Relaxed surfaces of NiGe (Pnma)

Miller indices refer to the conventional cell with roughly a = 5.3 Å, b = 3.4 Å, c = 5.8 Å. A slab's termination, or an adsorbate's site, needn't be the most stable one. Unless it was free, the lattice is the bulk crystal's, which may come from another functional.

A (011) slab with S added as an adsorbate (24 Ge, 24 Ni and 1 S atoms), relaxed in RPBE with the first 24 atoms held:
49
Lattice="5.4488 6.8666 0 -5.4488 6.8666 0 0 0 22.0295" pbc="T T F"
Ge -0.977 4.126 5.819
Ge -1.747 7.559 5.819
Ge 3.702 7.559 5.819
Ge -0.977 10.993 5.819
Ni -0.037 2.075 6.747
Ni -2.687 5.508 6.747
Ni 2.762 5.508 6.747
Ni -0.037 8.941 6.747
Ni -0.075 6.187 6.938
Ni -2.65 9.621 6.938
Ni 2.799 9.621 6.938
Ni -0.075 13.054 6.938
Ge 1.029 4.15 7.668
Ge -3.753 7.584 7.668
Ge 1.696 7.584 7.668
Ge 1.029 11.017 7.668
Ge -1.083 2.546 8.806
Ge -1.641 5.98 8.806
Ge 3.808 5.98 8.806
Ge -1.083 9.413 8.806
Ni 0.037 0.555 9.608
Ni -2.761 3.988 9.608
Ni 2.688 3.988 9.608
Ni 0.037 7.421 9.608
Ni -0.017 4.533 9.895
Ni 2.758 7.935 9.926
Ni -2.695 7.969 9.937
Ni -0.013 11.392 9.892
Ge -3.812 5.984 10.732
Ge 1.094 9.391 10.728
Ge 1.087 2.558 10.811
Ge 1.596 5.968 10.823
Ge -1.664 4.322 11.773
Ge -1.654 11.198 11.814
Ge -1 7.76 11.875
Ge 4.442 7.755 11.855
Ni 2.687 9.168 12.563
Ni 0.109 12.591 12.606
Ni -2.744 9.187 12.651
Ni 0.031 5.718 12.776
Ni -2.71 6.373 12.78
Ni 2.739 6.382 12.826
Ni 0.063 9.833 12.793
Ni 0.005 2.953 12.906
Ge -4.4 7.774 13.671
Ge 1.046 7.79 13.707
Ge 1.795 11.196 13.693
Ge 2.025 4.341 14.023
S -0.217 4.394 14.619

A (011) slab with S added as an adsorbate (24 Ge, 24 Ni and 1 S atoms), relaxed in RPBE with the first 24 atoms held:
49
Lattice="5.4488 6.8666 0 -5.4488 6.8666 0 0 0 22.0295" pbc="T T F"
Ge -0.977 4.126 5.819
Ge -1.747 7.559 5.819
Ge 3.702 7.559 5.819
Ge -0.977 10.993 5.819
Ni -0.037 2.075 6.747
Ni -2.687 5.508 6.747
Ni 2.762 5.508 6.747
Ni -0.037 8.941 6.747
Ni -0.075 6.187 6.938
Ni -2.65 9.621 6.938
Ni 2.799 9.621 6.938
Ni -0.075 13.054 6.938
Ge 1.029 4.15 7.668
Ge -3.753 7.584 7.668
Ge 1.696 7.584 7.668
Ge 1.029 11.017 7.668
Ge -1.083 2.546 8.806
Ge -1.641 5.98 8.806
Ge 3.808 5.98 8.806
Ge -1.083 9.413 8.806
Ni 0.037 0.555 9.608
Ni -2.761 3.988 9.608
Ni 2.688 3.988 9.608
Ni 0.037 7.421 9.608
Ni -0.038 4.504 9.939
Ni -2.71 7.965 9.898
Ni 2.752 7.955 9.934
Ni -0.044 11.389 9.948
Ge -3.813 5.972 10.732
Ge 1.624 5.962 10.739
Ge 1.146 2.544 10.828
Ge 1.087 9.405 10.756
Ge -1.074 7.719 11.747
Ge -1.714 4.294 11.865
Ge 4.379 7.782 11.857
Ge -1.76 11.235 11.861
Ni 0.026 5.734 12.6
Ni 0.061 12.623 12.574
Ni 2.604 9.151 12.662
Ni 0.032 2.973 12.831
Ni -2.768 6.384 12.804
Ni 2.645 6.406 12.831
Ni -0.023 9.908 12.784
Ni -2.656 9.118 12.936
Ge 1.688 4.385 13.748
Ge -4.535 7.761 13.747
Ge 0.851 7.784 13.715
Ge 1.735 11.218 13.724
S -1.052 9.03 14.591

A (011) slab (24 Ge and 24 Ni atoms), relaxed in RPBE with the first 24 atoms held:
48
Lattice="5.4488 6.8666 0 -5.4488 6.8666 0 0 0 22.0295" pbc="T T F"
Ge -0.977 4.126 5.819
Ge -1.747 7.559 5.819
Ge 3.702 7.559 5.819
Ge -0.977 10.993 5.819
Ni -0.037 2.075 6.747
Ni -2.687 5.508 6.747
Ni 2.762 5.508 6.747
Ni -0.037 8.941 6.747
Ni -0.075 6.187 6.938
Ni -2.65 9.621 6.938
Ni 2.799 9.621 6.938
Ni -0.075 13.054 6.938
Ge 1.029 4.15 7.668
Ge -3.753 7.584 7.668
Ge 1.696 7.584 7.668
Ge 1.029 11.017 7.668
Ge -1.083 2.546 8.806
Ge -1.641 5.98 8.806
Ge 3.808 5.98 8.806
Ge -1.083 9.413 8.806
Ni 0.037 0.555 9.608
Ni -2.761 3.988 9.608
Ni 2.688 3.988 9.608
Ni 0.037 7.421 9.608
Ni -0.035 4.526 9.919
Ni -2.69 7.96 9.921
Ni 2.76 7.958 9.922
Ni -0.037 11.392 9.925
Ge 1.085 2.536 10.727
Ge -3.808 5.969 10.724
Ge 1.638 5.968 10.728
Ge 1.085 9.401 10.725
Ge -1.694 4.361 11.86
Ge -1.028 7.795 11.858
Ge 4.422 7.794 11.86
Ge -1.699 11.227 11.861
Ni 0.072 5.759 12.594
Ni -2.798 9.19 12.591
Ni 2.653 9.191 12.591
Ni 0.073 12.624 12.59
Ni 0.036 3.004 12.784
Ni -2.758 6.438 12.781
Ni 2.688 6.439 12.781
Ni 0.036 9.871 12.78
Ge 1.745 4.387 13.715
Ge -4.469 7.82 13.709
Ge 0.977 7.82 13.707
Ge 1.747 11.254 13.704
